Relaxed surfaces of AuNi26Pt5BGe30Sn (Pm)

Miller indices refer to the conventional cell with roughly a = 10.8 Å, b = 7.0 Å, c = 11.8 Å, beta = 89.7°. A slab's termination, or an adsorbate's site, needn't be the most stable one. Unless it was free, the lattice is the bulk crystal's, which may come from another functional.

A (011) slab with NH3 added as an adsorbate (2 Au, 2 B, 60 Ge, 3 H, 1 N, 52 Ni, 10 Pt and 2 Sn atoms), relaxed in r2SCAN with the first 64 atoms held:
132
Lattice="10.8121 0 0 0.0441 13.7327 0 0 0 25.4361" pbc="T T F"
Ge 8.844 0.297 5.897
Ge 8.929 6.838 5.919
Ge 4.302 3.509 6.1
Ge 9.727 3.521 6.107
Ge 4.292 10.382 6.121
Ge 3.532 0.113 6.154
Ge 3.568 6.96 6.169
B 9.576 10.326 6.526
Au 10.804 12.438 6.775
Ni 8.018 4.891 6.942
Pt 10.619 8.519 6.86
Pt 8.126 11.786 6.88
Ni 5.235 1.493 6.993
Ni 10.646 1.519 6.977
Ni 2.632 4.902 7.002
Ni 5.247 8.366 6.975
Pt 7.96 9.014 6.989
Ni 2.685 11.821 7.023
Ni 5.209 5.544 7.145
Ni 2.677 2.179 7.21
Ni 8.071 2.18 7.212
Ni 10.602 5.56 7.183
Ni 5.228 12.503 7.224
Ni 2.7 8.988 7.315
Ge 6.934 6.903 7.827
Ge 6.956 0.182 7.905
Ge 6.313 3.536 7.867
Ge 0.923 3.552 7.911
Ge 1.526 6.952 7.864
Ge 6.234 10.481 7.93
Ge 1.56 0.232 7.975
Ge 1.033 10.453 7.995
Ge 4.244 1.858 9.03
Ge 9.621 1.868 9.019
Ge 9.039 5.216 8.957
Ge 3.734 5.303 8.977
Ge 4.316 8.834 9.044
Ge 9.655 8.897 9.129
Ge 9.025 12.246 9.132
Ge 3.675 12.257 9.06
Ni 2.622 3.26 9.771
Ni 7.932 3.291 9.789
Ni 5.281 6.763 9.843
Ni 2.653 10.259 9.849
Ni 7.92 10.256 9.847
Ni 5.352 13.636 9.82
Ni 10.759 13.667 9.865
Pt 10.61 6.785 10.034
Ni 2.71 7.463 10.013
Ni 5.24 3.84 10.113
Ni 10.618 3.835 10.11
Ni 2.631 0.501 10.224
Ni 8.006 0.488 10.17
Pt 7.928 7.34 10.16
Ni 5.261 10.835 10.189
Ni 10.747 10.838 10.19
Ge 6.87 5.22 10.926
Ge 1.068 8.836 10.931
Ge 0.927 1.903 10.996
Ge 6.307 1.862 10.97
Sn 1.757 5.302 10.974
Ge 6.219 8.843 11.04
Ge 1.601 12.247 11.02
Ge 6.956 12.233 11.012
Ge 8.995 3.51 11.913
B 9.41 6.912 11.9
Ge 9.066 10.634 11.938
Ge 4.275 0.209 11.971
Ge 9.658 0.229 12
Ge 3.724 3.578 12.004
Ge 4.198 7.093 11.998
Ge 3.63 10.563 12.024
Ni 2.599 1.634 12.822
Ni 7.957 1.601 12.849
Pt 10.606 5.232 12.755
Pt 8.169 8.445 12.806
Ni 5.328 11.938 12.832
Ni 5.297 5.098 12.859
Ni 2.655 8.583 12.926
Ni 10.767 11.999 12.857
Ni 5.248 2.128 13.13
Ni 10.635 2.206 13.102
Pt 7.947 5.644 13.106
Ni 8.086 12.513 13.118
Ni 2.698 12.597 13.08
Ni 5.235 9.126 13.153
Au 10.838 9.172 13.245
Ni 2.784 5.576 13.301
Ge 0.952 0.246 13.884
Ge 6.344 0.157 13.903
Ge 1.522 3.604 13.904
Ge 6.861 3.55 13.924
Ge 6.958 10.54 13.916
Ge 1.111 7.023 13.988
Ge 6.26 7.152 13.999
Ge 1.712 10.761 14.162
Ge 3.595 2.024 15.047
Ge 4.275 12.291 15.046
Ge 9.7 12.319 15.05
Ge 8.993 1.931 15.054
Ge 3.667 8.93 15.138
Ge 4.343 5.48 15.155
Ge 9.696 5.579 15.17
Ge 9.008 8.918 15.28
Ni 5.438 10.304 15.701
Ni 2.562 13.71 15.651
Ni 7.931 13.689 15.706
Ni 5.321 3.397 15.768
Ni 2.577 6.89 15.797
Ni 7.88 6.913 15.816
Ni 5.292 0.631 15.896
Ni 10.743 0.63 15.912
Pt 10.772 3.419 15.878
Ni 2.609 4.142 15.877
Ni 10.818 10.336 15.853
Ni 7.985 10.978 15.943
Ni 10.773 7.542 15.954
Pt 7.911 4.09 16.079
Ni 5.351 7.563 16.052
Ni 2.625 10.964 16.29
Ge 0.845 12.433 16.845
Ge 6.3 12.352 16.822
Ge 6.941 1.936 16.893
Ge 0.975 5.519 16.946
Ge 1.598 8.86 16.86
Ge 6.223 5.582 17.041
Ge 6.991 8.986 16.97
Sn 1.772 1.977 17.276
N 3.404 11.101 18.2
H 3.914 11.976 18.3
H 4.072 10.351 18.353
H 2.706 11.054 18.936

A (001) slab (1 Au, 1 B, 30 Ge, 26 Ni, 5 Pt and 1 Sn atoms), relaxed in r2SCAN with the first 32 atoms held:
64
Lattice="6.9711 0 0 0 10.8121 0 0 0 25.1677" pbc="T T F"
Ge 1.736 3.621 6.073
Ge 5.235 3.621 6.073
Ge 1.733 9.016 6.059
Ge 5.238 9.016 6.059
Ni 0 5.141 6.7
Ni 3.486 5.155 6.687
Ni 0 10.545 6.71
Ni 3.486 10.537 6.662
Ni 3.486 2.593 7.239
Ni 3.486 7.965 7.228
Ni 0 2.575 7.267
Ni 0 7.98 7.262
Ge 1.756 0.959 7.666
Ge 5.215 0.959 7.666
Ge 1.74 6.363 7.688
Ge 5.231 6.363 7.688
Ge 3.486 9.63 8.821
Ge 0 4.251 8.871
Ge 3.486 4.269 8.852
Ge 0 9.632 8.877
Ni 1.791 2.631 9.368
Ni 5.18 2.631 9.368
Ni 1.751 8.006 9.407
Ni 5.22 8.006 9.407
Ni 1.769 10.715 10.038
Ni 5.202 10.715 10.038
Ni 1.746 5.308 10.088
Ni 5.225 5.308 10.088
Ge 0 1.653 10.492
Ge 3.486 1.557 10.676
Ge 0 6.931 10.667
Ge 3.486 6.912 10.692
Ge 1.752 3.631 11.677
Ge 5.22 3.631 11.677
Ge 1.857 8.991 11.661
Ge 5.114 8.991 11.661
Ni 0 5.224 12.285
Ni 3.486 5.232 12.329
Ni 3.486 10.708 12.345
Au 0 10.75 12.32
Ni 0 2.58 12.856
Ni 3.486 2.638 12.973
Ni 3.486 7.899 12.991
Pt 0 8.068 13.133
Ge 1.826 1.101 13.63
Ge 5.145 1.101 13.63
Ge 1.742 6.223 13.571
Ge 5.229 6.223 13.571
Ge 3.486 9.733 14.629
Ge 3.486 4.328 14.745
Ge 0 3.725 14.874
B 0 9.033 15.27
Ni 2.081 2.574 15.391
Ni 4.89 2.574 15.391
Pt 1.913 7.903 15.379
Pt 5.058 7.903 15.379
Ni 1.471 5.279 15.71
Ni 5.5 5.279 15.71
Pt 1.376 10.66 15.717
Pt 5.595 10.66 15.717
Ge 3.486 1.036 16.552
Ge 3.486 6.344 16.665
Ge 0 6.948 16.729
Sn 0 1.812 17.057

A (001) slab with H2O added as an adsorbate (1 Au, 1 B, 30 Ge, 2 H, 26 Ni, 1 O, 5 Pt and 1 Sn atoms), relaxed in r2SCAN with the first 32 atoms held:
67
Lattice="6.9711 0 0 0 10.8121 0 0 0 25.1677" pbc="T T F"
Sn 0 1.785 5.589
Ge 0 6.969 5.932
Ge 3.486 6.364 6.004
Ge 3.486 1.043 6.13
Ni 1.487 5.299 6.948
Ni 5.484 5.299 6.948
Pt 1.378 10.656 6.945
Pt 5.593 10.656 6.945
Ni 2.075 2.57 7.3
Ni 4.896 2.57 7.3
Pt 1.909 7.907 7.304
Pt 5.062 7.907 7.304
B 0 9.037 7.411
Ge 0 3.742 7.706
Ge 3.486 4.328 7.935
Ge 3.486 9.728 8.058
Ge 1.826 1.072 9.043
Ge 5.145 1.072 9.043
Ge 1.741 6.219 9.105
Ge 5.23 6.219 9.105
Pt 0 8.099 9.551
Ni 0 2.59 9.689
Ni 3.486 2.609 9.685
Ni 3.486 7.876 9.681
Ni 0 5.226 10.365
Ni 3.486 5.217 10.354
Ni 3.486 10.703 10.357
Au 0 10.77 10.389
Ge 1.738 3.597 10.994
Ge 5.233 3.597 10.994
Ge 1.859 8.981 11.032
Ge 5.112 8.981 11.032
Ge 3.484 1.521 11.987
Ge 0.003 6.902 12.016
Ge 3.479 6.887 11.979
Ge 0.014 1.607 12.23
Ni 1.736 5.291 12.634
Ni 5.235 5.308 12.597
Ni 1.765 10.701 12.681
Ni 5.177 10.711 12.657
Ni 1.763 8.019 13.224
Ni 5.201 7.966 13.242
Ni 1.838 2.616 13.286
Ni 5.166 2.571 13.282
Ge 6.946 4.15 13.8
Ge 3.518 4.231 13.808
Ge 6.935 9.567 13.78
Ge 3.493 9.617 13.945
Ge 5.193 0.778 15.008
Ge 5.221 6.165 14.955
Ge 1.737 6.555 15.009
Ge 1.756 1.149 15.079
Ni 3.747 2.611 15.492
Ni 6.666 2.566 15.531
Ni 6.688 7.937 15.463
Ni 3.773 7.936 15.551
Ni 0.226 5.091 15.931
Ni 0.204 10.486 15.924
Ni 3.241 5.115 15.951
Ni 3.237 10.488 16.137
Ge 1.714 8.716 16.498
Ge 1.73 3.365 16.558
Ge 5.222 4.021 16.736
Ge 5.277 9.328 16.738
H 2.878 1.378 17.994
O 3.189 0.469 18.144
H 4.096 0.56 18.465

A (001) slab with H2O added as an adsorbate (1 Au, 1 B, 30 Ge, 2 H, 26 Ni, 1 O, 5 Pt and 1 Sn atoms), relaxed in r2SCAN with the first 32 atoms held:
67
Lattice="6.9711 0 0 0 10.8121 0 0 0 25.1677" pbc="T T F"
Ge 1.736 3.621 6.073
Ge 5.235 3.621 6.073
Ge 1.733 9.016 6.059
Ge 5.238 9.016 6.059
Ni 0 5.141 6.7
Ni 3.486 5.155 6.687
Ni 0 10.545 6.71
Ni 3.486 10.537 6.662
Ni 3.486 2.593 7.239
Ni 3.486 7.965 7.228
Ni 0 2.575 7.267
Ni 0 7.98 7.262
Ge 1.756 0.959 7.666
Ge 5.215 0.959 7.666
Ge 1.74 6.363 7.688
Ge 5.231 6.363 7.688
Ge 3.486 9.63 8.821
Ge 0 4.251 8.871
Ge 3.486 4.269 8.852
Ge 0 9.632 8.877
Ni 1.791 2.631 9.368
Ni 5.18 2.631 9.368
Ni 1.751 8.006 9.407
Ni 5.22 8.006 9.407
Ni 1.769 10.715 10.038
Ni 5.202 10.715 10.038
Ni 1.746 5.308 10.088
Ni 5.225 5.308 10.088
Ge 0 1.653 10.492
Ge 3.486 1.557 10.676
Ge 0 6.931 10.667
Ge 3.486 6.912 10.692
Ge 1.746 3.629 11.667
Ge 5.224 3.629 11.667
Ge 1.855 8.99 11.655
Ge 5.116 8.99 11.655
Ni 0 5.237 12.313
Ni 3.485 5.222 12.312
Au 0 10.749 12.316
Ni 3.486 10.707 12.351
Ni 0 2.581 12.845
Ni 3.485 2.631 12.964
Ni 3.485 7.908 12.999
Pt 0 8.073 13.162
Ge 1.82 1.107 13.633
Ge 5.152 1.108 13.634
Ge 1.763 6.226 13.559
Ge 5.208 6.226 13.559
Ge 3.485 9.769 14.617
Ge 3.486 4.307 14.712
Ge 0 3.703 14.866
B -0.001 9.093 15.15
Ni 2.081 2.569 15.41
Ni 4.889 2.569 15.41
Pt 1.973 7.908 15.407
Pt 4.998 7.909 15.406
Ni 1.501 5.25 15.724
Ni 5.47 5.25 15.724
Pt 1.376 10.663 15.737
Pt 5.595 10.663 15.737
Ge 0 6.925 16.441
Ge 3.485 1.027 16.588
Ge 3.486 6.305 16.697
Sn 0 1.82 17.068
H 0.75 8.537 18.321
H 6.19 8.516 18.319
O 6.963 7.944 18.45

A (001) slab with NH3 added as an adsorbate (1 Au, 1 B, 30 Ge, 3 H, 1 N, 26 Ni, 5 Pt and 1 Sn atoms), relaxed in r2SCAN with the first 32 atoms held:
68
Lattice="6.9711 0 0 0 10.8121 0 0 0 25.1677" pbc="T T F"
Sn 0 1.785 5.589
Ge 0 6.969 5.932
Ge 3.486 6.364 6.004
Ge 3.486 1.043 6.13
Ni 1.487 5.299 6.948
Ni 5.484 5.299 6.948
Pt 1.378 10.656 6.945
Pt 5.593 10.656 6.945
Ni 2.075 2.57 7.3
Ni 4.896 2.57 7.3
Pt 1.909 7.907 7.304
Pt 5.062 7.907 7.304
B 0 9.037 7.411
Ge 0 3.742 7.706
Ge 3.486 4.328 7.935
Ge 3.486 9.728 8.058
Ge 1.826 1.072 9.043
Ge 5.145 1.072 9.043
Ge 1.741 6.219 9.105
Ge 5.23 6.219 9.105
Pt 0 8.099 9.551
Ni 0 2.59 9.689
Ni 3.486 2.609 9.685
Ni 3.486 7.876 9.681
Ni 0 5.226 10.365
Ni 3.486 5.217 10.354
Ni 3.486 10.703 10.357
Au 0 10.77 10.389
Ge 1.738 3.597 10.994
Ge 5.233 3.597 10.994
Ge 1.859 8.981 11.032
Ge 5.112 8.981 11.032
Ge 3.486 1.532 11.995
Ge 0 6.911 12.015
Ge 3.485 6.902 11.976
Ge 0 1.615 12.226
Ni 1.743 5.306 12.587
Ni 5.228 5.306 12.586
Ni 1.781 10.714 12.643
Ni 5.19 10.714 12.643
Ni 1.762 7.981 13.242
Ni 5.209 7.981 13.242
Ni 1.807 2.584 13.299
Ni 5.164 2.584 13.3
Ge 0 4.199 13.787
Ge 3.486 4.255 13.796
Ge 0 9.602 13.756
Ge 3.485 9.664 13.938
Ge 1.777 0.914 15.018
Ge 5.195 0.914 15.02
Ge 1.739 6.318 14.955
Ge 5.232 6.316 14.953
Ni 6.969 7.915 15.332
Ni 0.001 2.532 15.403
Ni 3.486 2.596 15.392
Ni 3.487 7.91 15.421
Ni 0 5.107 15.95
Ni 0.002 10.465 15.926
Ni 3.485 5.141 15.962
Ni 3.483 10.495 16.197
Ge 1.736 3.588 16.608
Ge 5.236 3.587 16.608
Ge 1.713 8.886 16.59
Ge 5.258 8.892 16.59
N 3.48 0.464 18.09
H 2.657 1.051 18.197
H 4.288 1.07 18.194
H 3.49 10.6 18.845

A (001) slab with NH3 added as an adsorbate (1 Au, 1 B, 30 Ge, 3 H, 1 N, 26 Ni, 5 Pt and 1 Sn atoms), relaxed in r2SCAN with the first 32 atoms held:
68
Lattice="6.9711 0 0 0 10.8121 0 0 0 25.1677" pbc="T T F"
Ge 1.736 3.621 6.073
Ge 5.235 3.621 6.073
Ge 1.733 9.016 6.059
Ge 5.238 9.016 6.059
Ni 0 5.141 6.7
Ni 3.486 5.155 6.687
Ni 0 10.545 6.71
Ni 3.486 10.537 6.662
Ni 3.486 2.593 7.239
Ni 3.486 7.965 7.228
Ni 0 2.575 7.267
Ni 0 7.98 7.262
Ge 1.756 0.959 7.666
Ge 5.215 0.959 7.666
Ge 1.74 6.363 7.688
Ge 5.231 6.363 7.688
Ge 3.486 9.63 8.821
Ge 0 4.251 8.871
Ge 3.486 4.269 8.852
Ge 0 9.632 8.877
Ni 1.791 2.631 9.368
Ni 5.18 2.631 9.368
Ni 1.751 8.006 9.407
Ni 5.22 8.006 9.407
Ni 1.769 10.715 10.038
Ni 5.202 10.715 10.038
Ni 1.746 5.308 10.088
Ni 5.225 5.308 10.088
Ge 0 1.653 10.492
Ge 3.486 1.557 10.676
Ge 0 6.931 10.667
Ge 3.486 6.912 10.692
Ge 1.746 3.626 11.667
Ge 5.224 3.627 11.667
Ge 1.855 8.99 11.653
Ge 5.116 8.99 11.653
Ni 0.001 5.233 12.314
Ni 3.484 5.22 12.311
Au 0 10.749 12.317
Ni 3.484 10.707 12.351
Ni 6.97 2.577 12.844
Ni 3.486 2.627 12.965
Ni 3.484 7.909 12.998
Pt 0 8.075 13.149
Ge 1.818 1.104 13.637
Ge 5.151 1.102 13.636
Ge 1.762 6.226 13.555
Ge 5.208 6.226 13.551
Ge 3.485 9.766 14.617
Ge 3.485 4.304 14.714
Ge 0 3.685 14.875
B 0.001 9.059 15.186
Ni 2.083 2.564 15.414
Ni 4.888 2.564 15.412
Pt 1.968 7.905 15.403
Pt 5.001 7.904 15.4
Ni 1.499 5.243 15.722
Ni 5.471 5.243 15.719
Pt 1.376 10.655 15.736
Pt 5.595 10.653 15.736
Ge 6.97 6.909 16.446
Ge 3.486 1.017 16.597
Ge 3.486 6.312 16.692
Sn 6.969 1.803 17.073
N 6.959 7.59 18.435
H 6.933 8.605 18.355
H 0.831 7.315 18.929
H 6.137 7.272 18.938

A (001) slab (1 Au, 1 B, 30 Ge, 26 Ni, 5 Pt and 1 Sn atoms), relaxed in r2SCAN with the first 32 atoms held:
64
Lattice="6.9711 0 0 0 10.8121 0 0 0 25.1677" pbc="T T F"
Sn 0 1.785 5.589
Ge 0 6.969 5.932
Ge 3.486 6.364 6.004
Ge 3.486 1.043 6.13
Ni 1.487 5.299 6.948
Ni 5.484 5.299 6.948
Pt 1.378 10.656 6.945
Pt 5.593 10.656 6.945
Ni 2.075 2.57 7.3
Ni 4.896 2.57 7.3
Pt 1.909 7.907 7.304
Pt 5.062 7.907 7.304
B 0 9.037 7.411
Ge 0 3.742 7.706
Ge 3.486 4.328 7.935
Ge 3.486 9.728 8.058
Ge 1.826 1.072 9.043
Ge 5.145 1.072 9.043
Ge 1.741 6.219 9.105
Ge 5.23 6.219 9.105
Pt 0 8.099 9.551
Ni 0 2.59 9.689
Ni 3.486 2.609 9.685
Ni 3.486 7.876 9.681
Ni 0 5.226 10.365
Ni 3.486 5.217 10.354
Ni 3.486 10.703 10.357
Au 0 10.77 10.389
Ge 1.738 3.597 10.994
Ge 5.233 3.597 10.994
Ge 1.859 8.981 11.032
Ge 5.112 8.981 11.032
Ge 3.486 1.538 11.994
Ge 0 6.895 12.021
Ge 3.485 6.899 11.98
Ge -0.001 1.629 12.213
Ni 1.754 5.303 12.591
Ni 5.216 5.303 12.592
Ni 1.769 10.713 12.641
Ni 5.202 10.713 12.641
Ni 1.753 7.971 13.247
Ni 5.217 7.97 13.248
Ni 1.802 2.597 13.298
Ni 5.168 2.595 13.3
Ge 0 4.227 13.788
Ge 3.485 4.242 13.817
Ge -0.001 9.594 13.781
Ge 3.485 9.601 13.838
Ge 1.753 0.93 14.998
Ge 5.217 0.924 15
Ge 1.743 6.338 14.981
Ge 5.227 6.33 14.976
Ni 6.968 2.548 15.388
Ni 3.487 2.562 15.432
Ni 3.491 7.933 15.431
Ni 6.964 7.948 15.407
Ni 0.001 5.11 15.965
Ni 3.483 5.121 15.984
Ni 0.004 10.507 15.952
Ni 3.48 10.505 16.003
Ge 1.731 3.583 16.593
Ge 5.239 3.589 16.596
Ge 1.736 8.971 16.597
Ge 5.234 8.986 16.603

A (001) slab with NH3 added as an adsorbate (1 Au, 1 B, 30 Ge, 3 H, 1 N, 26 Ni, 5 Pt and 1 Sn atoms), relaxed in r2SCAN with the first 32 atoms held:
68
Lattice="6.9711 0 0 0 10.8121 0 0 0 25.1677" pbc="T T F"
Sn 0 1.785 5.589
Ge 0 6.969 5.932
Ge 3.486 6.364 6.004
Ge 3.486 1.043 6.13
Ni 1.487 5.299 6.948
Ni 5.484 5.299 6.948
Pt 1.378 10.656 6.945
Pt 5.593 10.656 6.945
Ni 2.075 2.57 7.3
Ni 4.896 2.57 7.3
Pt 1.909 7.907 7.304
Pt 5.062 7.907 7.304
B 0 9.037 7.411
Ge 0 3.742 7.706
Ge 3.486 4.328 7.935
Ge 3.486 9.728 8.058
Ge 1.826 1.072 9.043
Ge 5.145 1.072 9.043
Ge 1.741 6.219 9.105
Ge 5.23 6.219 9.105
Pt 0 8.099 9.551
Ni 0 2.59 9.689
Ni 3.486 2.609 9.685
Ni 3.486 7.876 9.681
Ni 0 5.226 10.365
Ni 3.486 5.217 10.354
Ni 3.486 10.703 10.357
Au 0 10.77 10.389
Ge 1.738 3.597 10.994
Ge 5.233 3.597 10.994
Ge 1.859 8.981 11.032
Ge 5.112 8.981 11.032
Ge 3.485 1.519 11.988
Ge 0.003 6.905 12.017
Ge 3.479 6.887 11.979
Ge 0.014 1.604 12.23
Ni 1.732 5.29 12.634
Ni 5.238 5.31 12.593
Ni 1.765 10.703 12.676
Ni 5.173 10.708 12.666
Ni 1.766 8.018 13.219
Ni 5.198 7.971 13.24
Ni 1.839 2.612 13.29
Ni 5.166 2.566 13.282
Ge 6.944 4.141 13.799
Ge 3.519 4.232 13.798
Ge 6.938 9.568 13.782
Ge 3.482 9.635 13.972
Ge 5.216 6.17 14.949
Ge 5.187 0.773 15.016
Ge 1.733 6.569 15.016
Ge 1.762 1.12 15.07
Ni 3.743 2.613 15.477
Ni 6.654 2.562 15.542
Ni 3.76 7.938 15.545
Ni 6.696 7.934 15.453
Ni 0.22 5.096 15.921
Ni 3.235 5.117 15.94
Ni 0.19 10.484 15.931
Ni 3.245 10.498 16.208
Ge 1.725 3.361 16.514
Ge 1.709 8.721 16.531
Ge 5.214 4.027 16.734
Ge 5.28 9.301 16.747
N 3.259 0.478 18.112
H 2.427 1.05 18.234
H 4.059 1.096 18.215
H 3.296 10.606 18.86

A (001) slab (1 Au, 1 B, 30 Ge, 26 Ni, 5 Pt and 1 Sn atoms), relaxed in r2SCAN with the first 32 atoms held:
64
Lattice="6.9711 0 0 0 10.8121 0 0 0 25.1677" pbc="T T F"
Sn 0 1.785 5.589
Ge 0 6.969 5.932
Ge 3.486 6.364 6.004
Ge 3.486 1.043 6.13
Ni 1.487 5.299 6.948
Ni 5.484 5.299 6.948
Pt 1.378 10.656 6.945
Pt 5.593 10.656 6.945
Ni 2.075 2.57 7.3
Ni 4.896 2.57 7.3
Pt 1.909 7.907 7.304
Pt 5.062 7.907 7.304
B 0 9.037 7.411
Ge 0 3.742 7.706
Ge 3.486 4.328 7.935
Ge 3.486 9.728 8.058
Ge 1.826 1.072 9.043
Ge 5.145 1.072 9.043
Ge 1.741 6.219 9.105
Ge 5.23 6.219 9.105
Pt 0 8.099 9.551
Ni 0 2.59 9.689
Ni 3.486 2.609 9.685
Ni 3.486 7.876 9.681
Ni 0 5.226 10.365
Ni 3.486 5.217 10.354
Ni 3.486 10.703 10.357
Au 0 10.77 10.389
Ge 1.738 3.597 10.994
Ge 5.233 3.597 10.994
Ge 1.859 8.981 11.032
Ge 5.112 8.981 11.032
Ge 3.48 1.524 11.987
Ge 0.002 6.888 12.018
Ge 3.476 6.876 11.984
Ge 0.01 1.618 12.225
Ni 1.732 5.285 12.641
Ni 5.231 5.303 12.608
Ni 5.198 10.721 12.643
Ni 1.758 10.694 12.691
Ni 1.754 7.999 13.222
Ni 5.208 7.953 13.242
Ni 1.832 2.634 13.271
Ni 5.156 2.585 13.289
Ge 3.511 4.231 13.833
Ge 6.942 4.157 13.817
Ge 3.513 9.564 13.846
Ge 6.933 9.556 13.794
Ge 5.185 0.793 14.986
Ge 5.208 6.189 14.969
Ge 1.721 1.226 15.111
Ge 1.71 6.607 15.075
Ni 3.74 2.602 15.536
Ni 3.756 7.969 15.541
Ni 6.642 7.988 15.53
Ni 6.636 2.584 15.559
Ni 0.21 5.106 15.949
Ni 0.21 10.514 15.926
Ni 3.212 5.122 15.967
Ni 3.197 10.5 15.962
Ge 1.704 8.773 16.544
Ge 1.712 3.387 16.582
Ge 5.2 9.451 16.738
Ge 5.198 4.055 16.753
